Relaxed structures from a DFT study of H at the coherent interface of Rh(111) with Ru(0001)

They can include metastable forms and reference structures, such as a clean host or a free molecule. Learned potentials proposed many of the starting structures, and made any amorphous part.

A periodic cell (HRh84Ru48), relaxed in r2SCAN with the first 24 atoms held:
133
Lattice="8.0618 4.6545 0 -8.0618 4.6545 0 1.3436 -0.7757 23.9322" pbc="T T T"
Ru -1.354 2.332 19.419
Ru 1.334 2.332 19.419
Ru 4.021 2.332 19.419
Ru -5.385 4.658 19.419
Ru -2.697 4.659 19.419
Ru -0.01 4.659 19.419
Ru 2.677 4.659 19.419
Ru 5.365 4.659 19.419
Ru 8.052 4.659 19.419
Ru -1.354 6.986 19.419
Ru 1.334 6.986 19.419
Ru 4.021 6.986 19.419
Rh -0.01 1.556 21.583
Rh 2.678 1.556 21.583
Rh -6.728 3.884 21.583
Rh -4.041 3.883 21.583
Rh -1.354 3.883 21.583
Rh 1.334 3.883 21.583
Rh 4.021 3.883 21.583
Rh 6.708 3.884 21.583
Rh -2.697 6.21 21.583
Rh -0.01 6.21 21.583
Rh 2.677 6.21 21.583
Rh 5.365 6.21 21.583
Rh 1.334 0.779 2.07
Rh -2.697 3.107 2.07
Rh -0.01 3.106 2.07
Rh 2.678 3.107 2.07
Rh 5.365 3.107 2.07
Rh -4.041 5.434 2.07
Rh -1.354 5.434 2.07
Rh 1.334 5.434 2.07
Rh 4.021 5.434 2.07
Rh 6.708 5.434 2.07
Rh -0.01 7.761 2.07
Rh 2.677 7.761 2.07
Rh -1.355 2.333 4.261
Rh 1.335 2.333 4.261
Rh 4.022 2.332 4.262
Rh -5.384 4.659 4.262
Rh -2.698 4.66 4.261
Rh -0.01 4.66 4.262
Rh 2.678 4.66 4.262
Rh 5.364 4.659 4.262
Rh 8.052 4.658 4.261
Rh -1.354 6.986 4.262
Rh 1.334 6.986 4.262
Rh 4.02 6.987 4.262
Rh -0.01 1.558 6.44
Rh -2.699 1.56 6.453
Rh 2.68 1.56 6.453
Rh -4.042 3.886 6.455
Rh -1.356 3.886 6.452
Rh 1.337 3.886 6.452
Rh 4.022 3.886 6.455
Rh 6.709 3.882 6.453
Rh -2.697 6.212 6.454
Rh -0.01 6.211 6.455
Rh 2.677 6.212 6.454
Rh 1.333 8.537 6.452
Rh 1.363 0.764 8.63
Rh -2.707 3.112 8.646
Rh -0.009 3.139 8.628
Rh 2.689 3.113 8.646
Rh 6.68 5.418 8.63
Rh -0.009 7.749 8.646
Rh 5.366 3.103 8.65
Rh -4.037 5.436 8.65
Rh -1.356 5.435 8.65
Rh 1.338 5.435 8.65
Rh 4.019 5.436 8.65
Rh 2.677 7.757 8.65
H -0.008 1.552 9.689
Rh -1.377 2.344 10.901
Rh 1.356 2.344 10.901
Rh 4.023 2.329 10.885
Rh 8.051 4.631 10.902
Rh -5.375 4.652 10.889
Rh -2.696 4.661 10.885
Rh -0.01 4.669 10.889
Rh 2.676 4.661 10.884
Rh 5.354 4.652 10.889
Rh -1.357 6.985 10.885
Rh 1.336 6.985 10.885
Rh 4.019 6.983 10.884
Ru -2.698 1.559 13.052
Ru -0.008 1.56 13.063
Ru 2.682 1.559 13.052
Ru -6.723 3.886 13.052
Ru -4.039 3.887 13.053
Ru -1.352 3.89 13.052
Ru 1.336 3.89 13.053
Ru 4.023 3.887 13.053
Ru 6.707 3.886 13.052
Ru -2.695 6.214 13.052
Ru -0.008 6.214 13.053
Ru 2.679 6.214 13.052
Ru -0.009 0.005 15.168
Ru -4.04 2.332 15.166
Ru -1.353 2.333 15.168
Ru 1.335 2.333 15.168
Ru 4.022 2.333 15.166
Ru -5.383 4.66 15.17
Ru -2.696 4.66 15.167
Ru -0.009 4.66 15.17
Ru 2.678 4.66 15.166
Ru 5.365 4.66 15.169
Ru -1.353 6.987 15.166
Ru 1.334 6.987 15.166
Ru -2.696 1.56 17.305
Ru -0.008 1.559 17.306
Ru 2.679 1.56 17.305
Ru -6.727 3.886 17.305
Ru -4.039 3.886 17.305
Ru -1.353 3.887 17.305
Ru 1.336 3.887 17.305
Ru 4.022 3.887 17.306
Ru 6.71 3.886 17.305
Ru -2.696 6.214 17.305
Ru -0.008 6.214 17.305
Ru 2.679 6.214 17.305
Rh -1.354 0.782 23.812
Rh 1.333 0.782 23.812
Rh 4.02 0.782 23.812
Rh -5.385 3.109 23.812
Rh -2.698 3.109 23.812
Rh -0.011 3.109 23.813
Rh 2.677 3.109 23.812
Rh 5.364 3.109 23.812
Rh 8.051 3.109 23.812
Rh -1.354 5.436 23.812
Rh 1.333 5.436 23.812
Rh 4.02 5.436 23.812

A periodic cell (HRh84Ru48), relaxed in r2SCAN with the first 24 atoms held:
133
Lattice="8.0618 4.6545 0 -8.0618 4.6545 0 1.3436 -0.7757 23.9322" pbc="T T T"
Ru -1.354 2.332 19.419
Ru 1.334 2.332 19.419
Ru 4.021 2.332 19.419
Ru -5.385 4.658 19.419
Ru -2.697 4.659 19.419
Ru -0.01 4.659 19.419
Ru 2.677 4.659 19.419
Ru 5.365 4.659 19.419
Ru 8.052 4.659 19.419
Ru -1.354 6.986 19.419
Ru 1.334 6.986 19.419
Ru 4.021 6.986 19.419
Rh -0.01 1.556 21.583
Rh 2.678 1.556 21.583
Rh -6.728 3.884 21.583
Rh -4.041 3.883 21.583
Rh -1.354 3.883 21.583
Rh 1.334 3.883 21.583
Rh 4.021 3.883 21.583
Rh 6.708 3.884 21.583
Rh -2.697 6.21 21.583
Rh -0.01 6.21 21.583
Rh 2.677 6.21 21.583
Rh 5.365 6.21 21.583
Rh 1.332 0.78 2.069
Rh -2.697 3.106 2.07
Rh -0.01 3.108 2.07
Rh 2.677 3.108 2.07
Rh 5.364 3.108 2.07
Rh -4.04 5.435 2.069
Rh -1.353 5.434 2.07
Rh 1.333 5.434 2.07
Rh 4.021 5.434 2.07
Rh 6.707 5.434 2.07
Rh -0.011 7.761 2.07
Rh 2.677 7.76 2.069
Rh -0.012 0.007 4.261
Rh -1.355 2.333 4.262
Rh 1.331 2.333 4.261
Rh 4.023 2.333 4.261
Rh -5.385 4.66 4.251
Rh -2.696 4.662 4.261
Rh -0.01 4.66 4.263
Rh 2.677 4.659 4.262
Rh 5.364 4.66 4.263
Rh -1.353 6.988 4.262
Rh 1.334 6.985 4.261
Rh 4.02 6.985 4.261
Rh 2.677 1.586 6.437
Rh -4.016 3.871 6.438
Rh 1.309 8.526 6.438
Rh -0.021 1.564 6.454
Rh -1.352 3.887 6.459
Rh 1.331 3.886 6.459
Rh 4.023 3.886 6.459
Rh 6.706 3.887 6.459
Rh -2.687 6.218 6.454
Rh -0.009 6.21 6.46
Rh 2.677 6.2 6.454
Rh 5.363 6.21 6.46
H -5.385 4.662 7.596
Rh 1.305 0.795 8.676
Rh -2.686 3.1 8.658
Rh -0.009 3.11 8.653
Rh 2.678 3.12 8.658
Rh 5.364 3.11 8.653
Rh -4.012 5.45 8.676
Rh -1.351 5.432 8.653
Rh 1.331 5.433 8.653
Rh 4.024 5.433 8.653
Rh 6.706 5.432 8.653
Rh 2.678 7.729 8.677
Rh -0.021 7.755 8.658
Rh -1.354 2.331 10.889
Rh 1.334 2.333 10.89
Rh 4.019 2.333 10.89
Rh -5.385 4.659 10.9
Rh -2.697 4.657 10.89
Rh -0.011 4.659 10.888
Rh 2.676 4.659 10.888
Rh 5.364 4.659 10.888
Rh 8.05 4.657 10.89
Rh -1.355 6.985 10.888
Rh 1.331 6.986 10.89
Rh 4.022 6.986 10.89
Ru -2.694 1.559 13.053
Ru -0.008 1.56 13.053
Ru 2.679 1.561 13.053
Ru -6.728 3.887 13.053
Ru -4.038 3.887 13.053
Ru -1.351 3.887 13.053
Ru 1.335 3.889 13.053
Ru 4.023 3.889 13.053
Ru 6.708 3.887 13.053
Ru -2.695 6.215 13.053
Ru -0.01 6.214 13.053
Ru 2.679 6.215 13.053
Ru -0.01 0.005 15.167
Ru -4.04 2.333 15.167
Ru -1.353 2.333 15.167
Ru 1.334 2.333 15.167
Ru 4.021 2.333 15.167
Ru -5.384 4.66 15.168
Ru -2.696 4.66 15.167
Ru -0.01 4.66 15.168
Ru 2.678 4.66 15.167
Ru 5.365 4.66 15.168
Ru -1.353 6.987 15.167
Ru 1.334 6.987 15.167
Ru -2.696 1.56 17.305
Ru -0.008 1.559 17.305
Ru 2.679 1.56 17.305
Ru -6.727 3.887 17.305
Ru -4.039 3.887 17.305
Ru -1.352 3.887 17.305
Ru 1.335 3.887 17.305
Ru 4.022 3.887 17.305
Ru 6.71 3.887 17.305
Ru -2.696 6.214 17.305
Ru -0.009 6.214 17.305
Ru 2.679 6.214 17.305
Rh -1.355 0.782 23.812
Rh 1.333 0.782 23.813
Rh 4.02 0.782 23.812
Rh -5.385 3.109 23.812
Rh -2.698 3.109 23.812
Rh -0.011 3.11 23.812
Rh 2.676 3.109 23.812
Rh 5.364 3.109 23.812
Rh 8.051 3.11 23.812
Rh -1.354 5.437 23.813
Rh 1.333 5.436 23.812
Rh 4.02 5.436 23.813

A periodic cell (HRh84Ru48), relaxed in r2SCAN with the first 24 atoms held:
133
Lattice="8.0618 4.6545 0 -8.0618 4.6545 0 1.3436 -0.7757 23.9322" pbc="T T T"
Ru -1.354 2.332 19.419
Ru 1.334 2.332 19.419
Ru 4.021 2.332 19.419
Ru -5.385 4.658 19.419
Ru -2.697 4.659 19.419
Ru -0.01 4.659 19.419
Ru 2.677 4.659 19.419
Ru 5.365 4.659 19.419
Ru 8.052 4.659 19.419
Ru -1.354 6.986 19.419
Ru 1.334 6.986 19.419
Ru 4.021 6.986 19.419
Rh -0.01 1.556 21.583
Rh 2.678 1.556 21.583
Rh -6.728 3.884 21.583
Rh -4.041 3.883 21.583
Rh -1.354 3.883 21.583
Rh 1.334 3.883 21.583
Rh 4.021 3.883 21.583
Rh 6.708 3.884 21.583
Rh -2.697 6.21 21.583
Rh -0.01 6.21 21.583
Rh 2.677 6.21 21.583
Rh 5.365 6.21 21.583
Rh 1.334 0.78 2.07
Rh -2.698 3.107 2.07
Rh -0.01 3.107 2.07
Rh 2.677 3.107 2.07
Rh 5.365 3.107 2.07
Rh -4.041 5.434 2.07
Rh -1.354 5.434 2.07
Rh 1.334 5.434 2.07
Rh 4.021 5.434 2.07
Rh 6.708 5.434 2.07
Rh -0.01 7.761 2.07
Rh 2.677 7.761 2.07
Rh -0.01 0.005 4.262
Rh -4.042 2.333 4.261
Rh -1.354 2.333 4.263
Rh 1.333 2.332 4.262
Rh 4.021 2.332 4.263
Rh -5.385 4.659 4.262
Rh -2.698 4.66 4.261
Rh -0.01 4.659 4.261
Rh 2.677 4.659 4.261
Rh 5.365 4.66 4.261
Rh -1.353 6.987 4.261
Rh 1.333 6.987 4.263
Rh -2.698 1.558 6.454
Rh -0.012 1.559 6.452
Rh 2.679 1.559 6.452
Rh -4.04 3.885 6.454
Rh -1.354 3.886 6.454
Rh 1.334 3.886 6.454
Rh 4.021 3.886 6.454
Rh 6.707 3.884 6.454
Rh -2.696 6.212 6.454
Rh -0.011 6.212 6.454
Rh 2.678 6.212 6.454
Rh 1.334 8.538 6.452
Rh 1.334 0.78 8.628
Rh -2.697 3.107 8.645
Rh -0.011 3.107 8.644
Rh 2.679 3.107 8.644
Rh 5.366 3.107 8.645
Rh -4.039 5.435 8.644
Rh -1.353 5.434 8.645
Rh 1.334 5.434 8.645
Rh 4.021 5.434 8.645
Rh 6.708 5.435 8.644
Rh -0.009 7.76 8.644
Rh 2.677 7.76 8.644
Rh -1.366 2.338 10.874
Rh 4.032 2.338 10.874
Rh 1.333 2.371 10.851
Rh -5.351 4.64 10.851
Rh 8.018 4.639 10.851
Rh -2.692 4.66 10.881
Rh -0.014 4.663 10.881
Rh 2.681 4.663 10.881
Rh 5.359 4.66 10.881
Rh -1.356 6.98 10.881
Rh 1.333 6.972 10.873
Rh 4.022 6.98 10.881
H 1.333 0.781 11.882
Ru -2.693 1.562 13.048
Ru -1.352 3.884 13.048
Ru 4.023 3.884 13.048
Ru -2.698 6.217 13.048
Ru -0.005 6.216 13.048
Ru 2.676 6.216 13.048
Ru -0.032 1.574 13.069
Ru 2.702 1.574 13.068
Ru -4.034 3.884 13.051
Ru 1.336 3.893 13.051
Ru 6.705 3.885 13.051
Ru 1.336 8.514 13.069
Ru -4.04 2.332 15.165
Ru -1.356 2.335 15.173
Ru 1.334 2.337 15.17
Ru 4.024 2.334 15.173
Ru -5.38 4.658 15.169
Ru -2.695 4.66 15.165
Ru -0.01 4.661 15.165
Ru 2.678 4.661 15.165
Ru 5.364 4.66 15.165
Ru 8.049 4.658 15.169
Ru -1.354 6.986 15.165
Ru 1.334 6.984 15.172
Ru -2.697 1.559 17.305
Ru -0.009 1.56 17.305
Ru 2.679 1.56 17.305
Ru -6.727 3.886 17.304
Ru -4.039 3.886 17.305
Ru -1.352 3.888 17.305
Ru 1.335 3.888 17.305
Ru 4.023 3.888 17.305
Ru 6.709 3.887 17.305
Ru -2.695 6.214 17.305
Ru -0.009 6.213 17.305
Ru 2.679 6.213 17.305
Rh -1.355 0.782 23.812
Rh 1.333 0.782 23.813
Rh 4.02 0.782 23.813
Rh -5.385 3.109 23.813
Rh -2.698 3.109 23.812
Rh -0.011 3.109 23.812
Rh 2.676 3.109 23.812
Rh 5.363 3.109 23.812
Rh 8.051 3.109 23.812
Rh -1.354 5.436 23.812
Rh 1.333 5.437 23.812
Rh 4.02 5.437 23.812

A periodic cell (HRh84Ru48), relaxed in r2SCAN with the first 24 atoms held:
133
Lattice="8.0618 4.6545 0 -8.0618 4.6545 0 1.3436 -0.7757 23.9322" pbc="T T T"
Ru -1.354 2.332 19.419
Ru 1.334 2.332 19.419
Ru 4.021 2.332 19.419
Ru -5.385 4.658 19.419
Ru -2.697 4.659 19.419
Ru -0.01 4.659 19.419
Ru 2.677 4.659 19.419
Ru 5.365 4.659 19.419
Ru 8.052 4.659 19.419
Ru -1.354 6.986 19.419
Ru 1.334 6.986 19.419
Ru 4.021 6.986 19.419
Rh -0.01 1.556 21.583
Rh 2.678 1.556 21.583
Rh -6.728 3.884 21.583
Rh -4.041 3.883 21.583
Rh -1.354 3.883 21.583
Rh 1.334 3.883 21.583
Rh 4.021 3.883 21.583
Rh 6.708 3.884 21.583
Rh -2.697 6.21 21.583
Rh -0.01 6.21 21.583
Rh 2.677 6.21 21.583
Rh 5.365 6.21 21.583
Rh 1.333 0.78 2.068
Rh -2.698 3.108 2.068
Rh -0.01 3.107 2.069
Rh 2.677 3.106 2.068
Rh 5.365 3.107 2.069
Rh -4.041 5.434 2.068
Rh -1.353 5.434 2.069
Rh 1.333 5.434 2.069
Rh 4.021 5.434 2.069
Rh 6.707 5.434 2.069
Rh -0.009 7.762 2.068
Rh 2.677 7.761 2.068
Rh -0.011 0.006 4.259
Rh -1.356 2.334 4.257
Rh 1.333 2.333 4.259
Rh 4.021 2.333 4.259
Rh -5.385 4.66 4.259
Rh -2.697 4.66 4.259
Rh -0.01 4.66 4.261
Rh 2.677 4.658 4.258
Rh 5.364 4.66 4.261
Rh -1.352 6.988 4.258
Rh 1.333 6.986 4.259
Rh 4.021 6.986 4.259
Rh -0.019 1.564 6.441
Rh 2.677 1.559 6.446
Rh -6.729 3.885 6.446
Rh -4.04 3.885 6.446
Rh -2.688 6.219 6.441
Rh 2.677 6.203 6.442
Rh -2.7 1.559 6.453
Rh -1.355 3.887 6.453
Rh 1.333 3.883 6.453
Rh 4.021 3.883 6.452
Rh 6.71 3.887 6.453
Rh -0.008 6.213 6.453
Rh 1.258 0.822 8.62
Rh -0.016 3.118 8.649
Rh 5.371 3.118 8.649
Rh -1.34 5.434 8.649
Rh 1.328 5.423 8.649
Rh 4.027 5.423 8.649
Rh 6.695 5.434 8.649
Rh -3.964 5.476 8.62
Rh 2.677 7.677 8.621
Rh -2.691 3.104 8.65
Rh 2.678 3.113 8.65
Rh -0.015 7.758 8.65
H -5.384 4.666 9.218
Rh -1.354 2.331 10.884
Rh 1.331 2.338 10.889
Rh 4.021 2.338 10.889
Rh -2.691 4.656 10.89
Rh -0.011 4.658 10.887
Rh 2.676 4.659 10.885
Rh 5.363 4.658 10.886
Rh 8.043 4.656 10.89
Rh -1.355 6.985 10.884
Rh 1.327 6.98 10.89
Rh 4.025 6.981 10.89
Rh -5.385 4.658 10.975
Ru -2.695 1.56 13.052
Ru -0.01 1.561 13.053
Ru 2.679 1.573 13.063
Ru -4.028 3.881 13.062
Ru -1.351 3.886 13.052
Ru 1.336 3.888 13.052
Ru 4.022 3.888 13.052
Ru 6.709 3.887 13.052
Ru -2.695 6.215 13.053
Ru -0.01 6.214 13.052
Ru 2.679 6.213 13.053
Ru 1.323 8.535 13.062
Ru -0.011 0.006 15.169
Ru -1.353 2.333 15.169
Ru 1.333 2.334 15.17
Ru 4.022 2.334 15.169
Ru -5.384 4.66 15.171
Ru -2.695 4.66 15.169
Ru -0.009 4.66 15.168
Ru 2.678 4.66 15.168
Ru 5.365 4.66 15.168
Ru -1.353 6.987 15.169
Ru 1.334 6.985 15.169
Ru 4.021 6.985 15.169
Ru -2.696 1.559 17.306
Ru -0.009 1.559 17.307
Ru 2.679 1.56 17.306
Ru -6.727 3.886 17.306
Ru -4.039 3.886 17.306
Ru -1.352 3.887 17.306
Ru 1.335 3.887 17.306
Ru 4.022 3.887 17.306
Ru 6.709 3.887 17.306
Ru -2.696 6.214 17.307
Ru -0.009 6.214 17.306
Ru 2.678 6.214 17.307
Rh -1.355 0.782 23.811
Rh 1.333 0.782 23.812
Rh 4.02 0.782 23.811
Rh -5.385 3.109 23.811
Rh -2.698 3.109 23.811
Rh -0.011 3.109 23.811
Rh 2.676 3.109 23.811
Rh 5.364 3.109 23.811
Rh 8.051 3.109 23.811
Rh -1.354 5.437 23.812
Rh 1.333 5.436 23.811
Rh 4.02 5.436 23.811

A periodic cell (HRh84Ru48), relaxed in r2SCAN with the first 24 atoms held:
133
Lattice="8.0618 4.6545 0 -8.0618 4.6545 0 1.3436 -0.7757 23.9322" pbc="T T T"
Ru -1.354 2.332 19.419
Ru 1.334 2.332 19.419
Ru 4.021 2.332 19.419
Ru -5.385 4.658 19.419
Ru -2.697 4.659 19.419
Ru -0.01 4.659 19.419
Ru 2.677 4.659 19.419
Ru 5.365 4.659 19.419
Ru 8.052 4.659 19.419
Ru -1.354 6.986 19.419
Ru 1.334 6.986 19.419
Ru 4.021 6.986 19.419
Rh -0.01 1.556 21.583
Rh 2.678 1.556 21.583
Rh -6.728 3.884 21.583
Rh -4.041 3.883 21.583
Rh -1.354 3.883 21.583
Rh 1.334 3.883 21.583
Rh 4.021 3.883 21.583
Rh 6.708 3.884 21.583
Rh -2.697 6.21 21.583
Rh -0.01 6.21 21.583
Rh 2.677 6.21 21.583
Rh 5.365 6.21 21.583
Rh 1.334 0.78 2.067
Rh -2.699 3.108 2.067
Rh -0.011 3.107 2.068
Rh 2.678 3.107 2.068
Rh 5.366 3.108 2.067
Rh -4.04 5.435 2.068
Rh -1.354 5.434 2.069
Rh 1.334 5.432 2.067
Rh 4.021 5.434 2.069
Rh 6.708 5.435 2.068
Rh -0.01 7.761 2.068
Rh 2.677 7.761 2.068
Rh -4.041 2.332 4.261
Rh -1.356 2.334 4.257
Rh 1.333 2.334 4.256
Rh 4.023 2.334 4.257
Rh -5.383 4.659 4.256
Rh -2.697 4.66 4.261
Rh -0.01 4.66 4.261
Rh 2.677 4.66 4.261
Rh 5.364 4.66 4.261
Rh 8.051 4.659 4.256
Rh -1.354 6.987 4.261
Rh 1.333 6.985 4.257
Rh -0.02 1.564 6.436
Rh 2.687 1.564 6.436
Rh 1.334 8.528 6.436
Rh -2.699 1.558 6.453
Rh -4.04 3.886 6.454
Rh -1.354 3.887 6.453
Rh 1.334 3.886 6.454
Rh 4.022 3.887 6.453
Rh 6.708 3.885 6.454
Rh -2.696 6.213 6.453
Rh -0.011 6.211 6.454
Rh 2.678 6.211 6.453
Rh 1.335 0.78 8.541
Rh -2.697 3.107 8.648
Rh -0.015 3.112 8.644
Rh 2.684 3.112 8.643
Rh 5.366 3.107 8.648
Rh -4.033 5.436 8.644
Rh -1.352 5.434 8.648
Rh 1.335 5.433 8.648
Rh 4.021 5.434 8.648
Rh 6.702 5.436 8.644
Rh -0.01 7.755 8.644
Rh 2.68 7.754 8.644
H 1.332 0.778 10.26
Rh -1.359 2.335 10.882
Rh 4.025 2.335 10.883
Rh 1.334 2.412 10.908
Rh -5.315 4.619 10.909
Rh 7.981 4.619 10.909
Rh -2.685 4.659 10.885
Rh -0.016 4.67 10.885
Rh 2.682 4.67 10.884
Rh 5.351 4.659 10.884
Rh -1.361 6.976 10.885
Rh 1.333 6.981 10.882
Rh 4.027 6.976 10.884
Ru -2.694 1.559 13.053
Ru -0.012 1.562 13.06
Ru 2.683 1.563 13.06
Ru -6.726 3.883 13.06
Ru -4.032 3.884 13.06
Ru -1.35 3.887 13.053
Ru 1.336 3.895 13.06
Ru 4.021 3.887 13.053
Ru 6.703 3.884 13.06
Ru -2.697 6.214 13.053
Ru -0.008 6.216 13.053
Ru 2.679 6.216 13.053
Ru -0.01 0.006 15.171
Ru -4.039 2.332 15.168
Ru -1.352 2.333 15.166
Ru 1.334 2.334 15.172
Ru 4.02 2.333 15.167
Ru -5.383 4.66 15.171
Ru -2.695 4.66 15.168
Ru -0.01 4.662 15.169
Ru 2.678 4.662 15.169
Ru 5.364 4.66 15.168
Ru -1.354 6.986 15.169
Ru 1.334 6.989 15.166
Ru -2.696 1.56 17.306
Ru -0.009 1.56 17.307
Ru 2.679 1.56 17.307
Ru -6.727 3.886 17.307
Ru -4.039 3.886 17.306
Ru -1.353 3.887 17.306
Ru 1.335 3.888 17.306
Ru 4.022 3.887 17.306
Ru 6.709 3.886 17.306
Ru -2.696 6.214 17.306
Ru -0.008 6.214 17.306
Ru 2.678 6.214 17.306
Rh -1.355 0.782 23.811
Rh 1.333 0.782 23.811
Rh 4.02 0.782 23.811
Rh -5.385 3.109 23.811
Rh -2.698 3.109 23.811
Rh -0.011 3.11 23.811
Rh 2.677 3.109 23.811
Rh 5.364 3.11 23.811
Rh 8.052 3.11 23.811
Rh -1.354 5.437 23.811
Rh 1.333 5.436 23.811
Rh 4.02 5.436 23.811

A periodic cell (HRh84Ru48), relaxed in r2SCAN with the first 24 atoms held:
133
Lattice="8.0618 4.6545 0 -8.0618 4.6545 0 1.3436 -0.7757 23.9322" pbc="T T T"
Ru -1.354 2.332 19.419
Ru 1.334 2.332 19.419
Ru 4.021 2.332 19.419
Ru -5.385 4.658 19.419
Ru -2.697 4.659 19.419
Ru -0.01 4.659 19.419
Ru 2.677 4.659 19.419
Ru 5.365 4.659 19.419
Ru 8.052 4.659 19.419
Ru -1.354 6.986 19.419
Ru 1.334 6.986 19.419
Ru 4.021 6.986 19.419
Rh -0.01 1.556 21.583
Rh 2.678 1.556 21.583
Rh -6.728 3.884 21.583
Rh -4.041 3.883 21.583
Rh -1.354 3.883 21.583
Rh 1.334 3.883 21.583
Rh 4.021 3.883 21.583
Rh 6.708 3.884 21.583
Rh -2.697 6.21 21.583
Rh -0.01 6.21 21.583
Rh 2.677 6.21 21.583
Rh 5.365 6.21 21.583
Rh 1.334 0.78 2.068
Rh -2.698 3.107 2.069
Rh -0.01 3.107 2.068
Rh 2.678 3.107 2.069
Rh 5.365 3.107 2.069
Rh -4.041 5.434 2.069
Rh -1.354 5.434 2.069
Rh 1.334 5.434 2.069
Rh 4.021 5.434 2.069
Rh 6.708 5.434 2.068
Rh -0.01 7.761 2.069
Rh 2.677 7.761 2.069
Rh -0.01 0.005 4.259
Rh -4.041 2.332 4.261
Rh -1.354 2.333 4.26
Rh 1.334 2.333 4.26
Rh 4.021 2.332 4.261
Rh -5.386 4.66 4.259
Rh -2.698 4.66 4.261
Rh -0.01 4.658 4.259
Rh 2.677 4.66 4.261
Rh 5.366 4.66 4.259
Rh -1.354 6.987 4.261
Rh 1.334 6.987 4.261
Rh -0.01 1.558 6.45
Rh -2.699 1.558 6.451
Rh 2.679 1.558 6.451
Rh -6.728 3.884 6.45
Rh -4.042 3.886 6.452
Rh -1.355 3.887 6.451
Rh 1.335 3.886 6.451
Rh 4.022 3.886 6.452
Rh 6.708 3.884 6.45
Rh -2.697 6.213 6.454
Rh -0.01 6.211 6.452
Rh 2.677 6.213 6.453
Rh 1.335 0.78 8.633
Rh -2.702 3.11 8.636
Rh -0.01 3.107 8.634
Rh 2.684 3.11 8.636
Rh 5.368 3.108 8.645
Rh -4.042 5.436 8.645
Rh -1.353 5.432 8.644
Rh 1.335 5.432 8.644
Rh 4.024 5.436 8.644
Rh 6.709 5.434 8.634
Rh -0.009 7.755 8.636
Rh 2.676 7.762 8.645
Rh -1.445 2.384 10.845
Rh 1.425 2.385 10.844
Rh 8.051 4.554 10.845
Rh 4.038 2.33 10.881
Rh -5.378 4.655 10.881
Rh -2.704 4.674 10.881
Rh -0.01 4.666 10.88
Rh 2.684 4.674 10.881
Rh 5.358 4.655 10.881
Rh -1.363 6.973 10.881
Rh 1.343 6.973 10.881
Rh 4.004 6.985 10.881
H -0.009 1.558 11.311
Ru -2.695 6.215 13.049
Ru 2.679 6.214 13.049
Ru -2.698 1.563 13.052
Ru -0.008 1.56 13.118
Ru 2.682 1.563 13.051
Ru -6.727 3.884 13.051
Ru -4.041 3.888 13.052
Ru -1.355 3.888 13.051
Ru 1.339 3.888 13.051
Ru 4.024 3.888 13.052
Ru 6.711 3.884 13.051
Ru -0.008 6.213 13.052
Ru -4.041 2.333 15.165
Ru -1.36 2.337 15.175
Ru 1.341 2.337 15.175
Ru 4.022 2.333 15.165
Ru -5.382 4.66 15.167
Ru -2.697 4.661 15.165
Ru -0.009 4.662 15.167
Ru 2.678 4.661 15.165
Ru 5.363 4.659 15.167
Ru 8.053 4.652 15.174
Ru -1.353 6.987 15.165
Ru 1.335 6.987 15.164
Ru -2.698 1.559 17.305
Ru -0.009 1.559 17.307
Ru 2.68 1.559 17.305
Ru -6.726 3.885 17.305
Ru -4.039 3.887 17.305
Ru -1.353 3.888 17.305
Ru 1.336 3.888 17.305
Ru 4.022 3.887 17.305
Ru 6.709 3.886 17.305
Ru -2.696 6.214 17.305
Ru -0.009 6.215 17.305
Ru 2.678 6.214 17.305
Rh -1.354 0.782 23.812
Rh 1.333 0.782 23.813
Rh 4.02 0.782 23.811
Rh -5.385 3.109 23.812
Rh -2.698 3.109 23.812
Rh -0.011 3.109 23.812
Rh 2.677 3.109 23.811
Rh 5.364 3.109 23.812
Rh 8.051 3.109 23.812
Rh -1.354 5.436 23.812
Rh 1.333 5.436 23.812
Rh 4.02 5.436 23.812
